Relaxed structures: Fd-3m Ge(100) on Pnma YCuS2(100)

3 cells of Ge(100) on 2 of YCuS2(100), with [011] along [010]; the film is strained by +3.8% and −1.8% in the plane and −0.9% along its normal. The learned potential PET-MAD placed the film on the substrate, for up to three pairs of terminations. DFT then relaxed up to 6 Å on each side of the interface, with the rest of the substrate held and the rest of the film rigid, and the same atoms of each slab alone.

The interface (Cu12Ge48H6S24Y12), relaxed in r2SCAN+rVV10:
102
Lattice="3.9301 0 0 0 12.4583 0 0 0 56" pbc="T T F"
S 2.951 4.713 6.766
S 2.951 10.943 6.766
Y 0.985 6.043 7.822
Y 0.985 12.272 7.822
Cu 2.96 3.857 8.87
Cu 2.96 10.087 8.87
S 2.947 1.51 8.973
S 2.947 7.739 8.973
Cu 0.983 2.311 10.097
S 0.985 4.642 10.083
Cu 0.983 8.54 10.097
S 0.985 10.871 10.083
Y 2.949 6.207 11.306
Y 2.949 12.437 11.306
S 0.983 1.491 12.239
S 0.983 7.721 12.239
S 2.948 4.606 13.47
S 2.948 10.835 13.47
Y 0.983 3.086 14.41
Y 0.983 9.316 14.41
Cu 2.948 5.463 15.586
Cu 2.948 11.692 15.586
S 2.948 1.57 15.69
S 2.948 7.799 15.69
S 0.983 4.659 16.718
S 0.983 10.888 16.718
Cu 0.983 0.766 16.822
Cu 0.983 6.995 16.822
Y 2.948 3.143 17.997
Y 2.948 9.372 17.997
S 0.983 1.623 18.938
S 0.983 7.852 18.938
S 2.948 4.738 20.168
S 2.948 10.967 20.168
Y 0.978 0.045 21.12
Y 0.985 6.247 21.088
Cu 2.951 3.858 22.274
S 2.938 7.825 22.296
Cu 2.916 10.175 22.304
S 2.937 1.497 22.462
Cu 0.979 2.432 23.3
Cu 0.949 8.645 23.309
S 1.015 4.748 23.443
S 0.943 10.975 23.432
Y 2.991 6.35 24.613
Y 2.853 12.298 24.973
S 0.878 1.675 25.474
S 1.077 7.902 25.477
Ge 0.528 10.895 27.193
Ge 3.82 6.82 27.384
Ge 1.103 2.408 27.687
Ge 0.712 4.735 28.597
Ge 0.467 8.887 28.704
Ge 0.558 0.289 28.836
Ge 2.643 4.626 30.119
Ge 2.451 8.803 30.178
Ge 2.522 0.443 30.282
Ge 2.534 6.704 31.539
Ge 2.542 2.566 31.56
Ge 2.524 10.829 31.601
Ge 0.566 2.547 33.018
Ge 0.566 6.7 33.018
Ge 0.566 10.852 33.018
Ge 0.566 0.47 34.376
Ge 0.566 4.623 34.376
Ge 0.566 8.776 34.376
Ge 2.53 0.471 35.821
Ge 2.53 4.623 35.821
Ge 2.53 8.776 35.821
Ge 2.531 2.547 37.18
Ge 2.531 6.699 37.18
Ge 2.531 10.852 37.18
Ge 0.566 2.547 38.625
Ge 0.566 6.7 38.625
Ge 0.566 10.852 38.625
Ge 0.566 0.47 39.983
Ge 0.566 4.623 39.983
Ge 0.566 8.776 39.983
Ge 2.53 0.471 41.428
Ge 2.53 4.623 41.428
Ge 2.53 8.776 41.428
Ge 2.531 2.547 42.787
Ge 2.531 6.699 42.787
Ge 2.531 10.852 42.787
Ge 0.566 2.551 44.234
Ge 0.566 6.704 44.234
Ge 0.566 10.857 44.234
Ge 0.568 0.475 45.601
Ge 0.568 4.628 45.601
Ge 0.568 8.781 45.601
Ge 2.534 0.479 47.042
Ge 2.534 4.632 47.042
Ge 2.534 8.785 47.042
Ge 2.536 2.556 48.367
Ge 2.536 6.709 48.367
Ge 2.536 10.861 48.367
H 1.354 2.551 49.319
H 3.714 2.563 49.324
H 1.354 6.704 49.319
H 3.714 6.716 49.324
H 1.354 10.857 49.319
H 3.714 10.869 49.324

The strained slab of Fd-3m Ge(100) alone (Ge48H6), relaxed in r2SCAN+rVV10:
54
Lattice="3.9301 0 0 0 12.4583 0 0 0 35.84" pbc="T T F"
Ge 3.718 2.7 7.057
Ge 3.718 6.853 7.057
Ge 3.718 11.006 7.056
Ge 0.462 0.624 8.292
Ge 0.462 4.777 8.292
Ge 0.462 8.93 8.292
Ge 2.415 0.624 9.78
Ge 2.415 4.777 9.78
Ge 2.415 8.929 9.78
Ge 2.415 2.7 11.158
Ge 2.415 6.853 11.158
Ge 2.415 11.006 11.158
Ge 0.452 2.7 12.614
Ge 0.452 6.853 12.614
Ge 0.452 11.006 12.614
Ge 0.452 0.624 13.972
Ge 0.452 4.776 13.972
Ge 0.452 8.929 13.972
Ge 2.417 0.624 15.417
Ge 2.417 4.777 15.417
Ge 2.417 8.93 15.417
Ge 2.417 2.7 16.775
Ge 2.417 6.853 16.775
Ge 2.417 11.006 16.775
Ge 0.452 2.7 18.221
Ge 0.452 6.853 18.221
Ge 0.452 11.006 18.221
Ge 0.452 0.624 19.579
Ge 0.452 4.776 19.579
Ge 0.452 8.929 19.579
Ge 2.417 0.624 21.024
Ge 2.417 4.777 21.024
Ge 2.417 8.93 21.024
Ge 2.417 2.7 22.383
Ge 2.417 6.853 22.383
Ge 2.417 11.006 22.383
Ge 0.453 2.705 23.83
Ge 0.453 6.857 23.83
Ge 0.453 11.01 23.83
Ge 0.455 0.629 25.197
Ge 0.455 4.782 25.197
Ge 0.455 8.934 25.197
Ge 2.42 0.633 26.637
Ge 2.42 4.786 26.637
Ge 2.42 8.938 26.637
Ge 2.423 2.709 27.963
Ge 2.423 6.862 27.963
Ge 2.423 11.015 27.963
H 1.241 2.705 28.915
H 3.601 2.716 28.92
H 1.241 6.857 28.915
H 3.601 6.869 28.92
H 1.241 11.01 28.915
H 3.601 11.022 28.92
